Relaxed crystal structures

SiH (P-3m1), relaxed in PBE:
{"group": "P-3m1", "cell": {"a": 3.892, "c": 6.08}, "sites": [["Si", "2d", "1/3", "2/3", 0.0591], ["H", "2d", "1/3", "2/3", 0.3061]]}

SiH4 (I-43m), relaxed in PBE:
{"group": "I-43m", "cell": {"a": 5.748}, "sites": [["Si", "2a", 0, 0, 0], ["H", "8c", 0.1499, 0.1499, 0.1499]]}

SiH2 (Cmcm), relaxed in PBE:
{"group": "Cmcm", "cell": {"a": 5.506, "b": 11.525, "c": 3.912}, "sites": [["Si", "4c", 0, 0.0566, 0.25], ["H", "8g", 0.2196, 0.1335, 0.25]]}

Si4H (Cmce), relaxed in PBE:
{"group": "Cmce", "cell": {"a": 3.873, "b": 36.877, "c": 5.471}, "sites": [["Si", "8f", 0, 0.0262, 0.1251], ["Si", "8f", 0, 0.0786, 0.8749], ["Si", "8f", 0, 0.131, 0.1253], ["Si", "8f", 0, 0.1829, 0.8726], ["H", "8f", 0, 0.2162, 0.0316]]}

Si9H (R-3m), relaxed in PBE:
{"group": "R-3m", "cell": {"a": 3.87, "c": 94.207}, "sites": [["Si", "6c", 0, 0, 0.3375], ["Si", "6c", 0, 0, 0.3627], ["Si", "6c", 0, 0, 0.0377], ["Si", "6c", 0, 0, 0.0628], ["Si", "6c", 0, 0, 0.7379], ["Si", "6c", 0, 0, 0.763], ["Si", "6c", 0, 0, 0.438], ["Si", "6c", 0, 0, 0.4632], ["Si", "6c", 0, 0, 0.1379], ["H", "6c", 0, 0, 0.1539]]}

Si9H (P-3m1), relaxed in PBE:
{"group": "P-3m1", "cell": {"a": 3.855, "c": 31.558}, "sites": [["Si", "2d", "1/3", "2/3", 0.0127], ["Si", "2d", "1/3", "2/3", 0.0881], ["Si", "2d", "2/3", "1/3", 0.1135], ["Si", "2d", "2/3", "1/3", 0.1889], ["Si", "2d", "1/3", "2/3", 0.2143], ["Si", "2d", "1/3", "2/3", 0.2897], ["Si", "2d", "2/3", "1/3", 0.3151], ["Si", "2d", "2/3", "1/3", 0.3905], ["Si", "2d", "1/3", "2/3", 0.4149], ["H", "2d", "1/3", "2/3", 0.4625]]}

Si15H4 (F-43m), relaxed in PBE:
{"group": "F-43m", "cell": {"a": 11.084}, "sites": [["Si", "4b", 0.5, 0.5, 0.5], ["Si", "24g", -0.0003, 0.25, 0.25], ["Si", "16e", 0.1321, 0.1321, 0.1321], ["Si", "16e", 0.6247, 0.6247, 0.6247], ["H", "16e", 0.0553, 0.0553, 0.0553]]}

Si4H (P2/m), relaxed in PBE:
{"group": "P2/m", "cell": {"a": 7.619, "b": 3.871, "c": 14.558, "beta": 90.41}, "sites": [["Si", "2m", 0.1323, 0, 0.0406], ["Si", "2m", 0.6187, 0, 0.0542], ["Si", "2n", 0.1331, 0.5, 0.1319], ["Si", "2n", 0.6221, 0.5, 0.1501], ["Si", "2n", 0.3638, 0.5, 0.2397], ["Si", "2n", 0.8923, 0.5, 0.2329], ["Si", "2m", 0.2836, 0, 0.3225], ["Si", "2m", 0.9678, 0, 0.318], ["H", "2m", 0.3519, 0, 0.4197], ["H", "2m", 0.892, 0, 0.4131]]}

Si3H2 (Pmna), relaxed in PBE:
{"group": "Pmna", "cell": {"a": 3.876, "b": 17.664, "c": 5.472}, "sites": [["Si", "4h", 0, 0.0547, 0.1252], ["Si", "4h", 0, 0.1639, 0.8747], ["Si", "4h", 0, 0.2723, 0.1275], ["H", "4h", 0, 0.3418, 0.9686], ["H", "4h", 0, 0.4901, 0.5607]]}

Si2H3 (Cmce), relaxed in PBE:
{"group": "Cmce", "cell": {"a": 3.879, "b": 33.338, "c": 5.477}, "sites": [["Si", "8f", 0, 0.0289, 0.1254], ["Si", "8f", 0, 0.0862, 0.8723], ["H", "8f", 0, 0.1231, 0.0309], ["H", "8f", 0, 0.2003, 0.4429], ["H", "8f", 0, 0.2136, 0.5534]]}
